Relaxed point defects in ZnS (F-43m)

Each is one defect in a periodic cell, named by the atoms that it adds and removes. Nearby atoms may have rearranged, and its site needn't be the most stable one. Unless it was free, the lattice is the bulk crystal's, which may come from another functional.

One S vacancy (S31Zn32), relaxed in r2SCAN:
63
Lattice="0 10.7792 0 -10.7792 0 0 -10.7792 10.7792 10.7792" pbc="T T T"
Zn -5.416 0.009 0.008
Zn -2.678 2.714 0.05
Zn -10.77 5.364 0.008
Zn -5.414 5.366 0.018
Zn -2.73 8.049 0
Zn -8.065 8.101 0.05
Zn -8.304 2.475 0.397
S -4.044 1.356 1.355
S -12.013 3.954 1.383
S -6.762 4.017 1.371
S -9.423 6.736 1.355
S -4.056 6.723 1.374
S -1.363 9.416 1.363
S -6.825 9.545 1.383
Zn -10.382 2.475 2.474
Zn -8.304 11.177 2.474
Zn -5.378 2.72 2.719
Zn -13.408 5.352 2.684
Zn -8.06 5.401 2.719
Zn -10.729 8.101 2.713
Zn -5.427 8.151 2.684
Zn -13.457 10.83 2.713
S -9.407 4.017 4.016
S -12.101 6.747 4.036
S -14.811 9.458 4.036
S -9.396 9.545 3.953
S -12.013 12.163 3.953
S -6.762 12.151 4.016
S -14.789 4.054 4.053
S -6.725 6.77 4.053
Zn -16.16 5.399 5.398
Zn -10.761 5.366 5.365
Zn -13.471 8.087 5.377
Zn -8.095 8.151 5.351
Zn -10.77 10.788 5.363
Zn -5.414 10.798 5.365
Zn -13.408 13.464 5.351
Zn -8.06 13.499 5.4
S -14.811 6.747 6.746
S -9.404 6.723 6.722
S -12.118 9.441 6.727
S -17.521 9.458 6.746
S -9.423 12.135 6.735
S -14.835 12.154 6.722
S -12.101 14.816 6.746
S -17.504 14.833 6.769
Zn -10.778 8.049 8.048
Zn -13.509 10.78 8.048
Zn -16.181 8.087 8.086
Zn -18.845 10.83 8.1
Zn -16.207 13.464 8.15
Zn -10.729 13.493 8.1
Zn -18.874 16.131 8.15
Zn -13.471 16.157 8.086
S -14.831 9.441 9.44
S -9.415 9.416 9.415
S -12.142 12.144 9.415
S -12.118 17.507 9.44
S -17.604 12.163 9.544
S -20.175 14.733 9.544
S -14.811 14.816 9.457
S -17.521 17.527 9.457
Zn -11 10.558 10.557
